Relaxed crystal structures

CuNbN2 (R-3m), relaxed in r2SCAN:
{"group": "R-3m", "cell": {"a": 3.145, "c": 17.355}, "sites": [["Cu", "3a", 0, 0, 0], ["Nb", "3b", 0, 0, 0.5], ["N", "6c", 0, 0, 0.1058]]}

ZnMoN2 (R3m), relaxed in r2SCAN:
{"group": "R3m", "cell": {"a": 2.907, "c": 16.12}, "sites": [["Mo", "3a", 0, 0, 0], ["Zn", "3a", 0, 0, 0.1682], ["N", "3a", 0, 0, 0.7465], ["N", "3a", 0, 0, 0.5864]]}

ScNbN2 (P63/mmc), relaxed in HSEsol:
{"group": "P6_3/mmc", "cell": {"a": 3.036, "c": 10.474}, "sites": [["Sc", "2a", 0, 0, 0], ["Nb", "2d", "1/3", "2/3", 0.75], ["N", "4f", "1/3", "2/3", 0.1237]]}

AlNbN2 (P63/mmc), relaxed in HSEsol:
{"group": "P6_3/mmc", "cell": {"a": 2.895, "c": 10.127}, "sites": [["Al", "2a", 0, 0, 0], ["Nb", "2d", "1/3", "2/3", 0.75], ["N", "4f", "1/3", "2/3", 0.111]]}

YNbN2 (P63/mmc), relaxed in HSEsol:
{"group": "P6_3/mmc", "cell": {"a": 3.151, "c": 10.939}, "sites": [["Y", "2a", 0, 0, 0], ["Nb", "2d", "1/3", "2/3", 0.75], ["N", "4f", "1/3", "2/3", 0.1326]]}

Be3Nb2N4 (P63/mmc), relaxed in r2SCAN:
{"group": "P6_3/mmc", "cell": {"a": 5.899, "c": 10.265}, "sites": [["Nb", "2b", 0, 0, 0.25], ["Nb", "6h", 0.4959, -0.0082, 0.25], ["N", "12k", 0.1608, 0.3216, 0.1104], ["N", "4f", "1/3", "2/3", 0.8859], ["Be", "12k", 0.8229, 0.6458, 0.0543]]}
